Relaxed crystal structures

Ca4Cu3Zn2P5 (P63/mmc), relaxed in r2SCAN:
{"group": "P6_3/mmc", "cell": {"a": 4.013, "c": 37.251}, "sites": [["Ca", "4e", 0, 0, 0.0914], ["Ca", "4e", 0, 0, 0.1971], ["Cu", "2c", "1/3", "2/3", 0.25], ["Cu", "4f", "1/3", "2/3", 0.6438], ["Zn", "4f", "1/3", "2/3", 0.0245], ["P", "2d", "1/3", "2/3", 0.75], ["P", "4f", "1/3", "2/3", 0.1442], ["P", "4f", "1/3", "2/3", 0.5432]]}
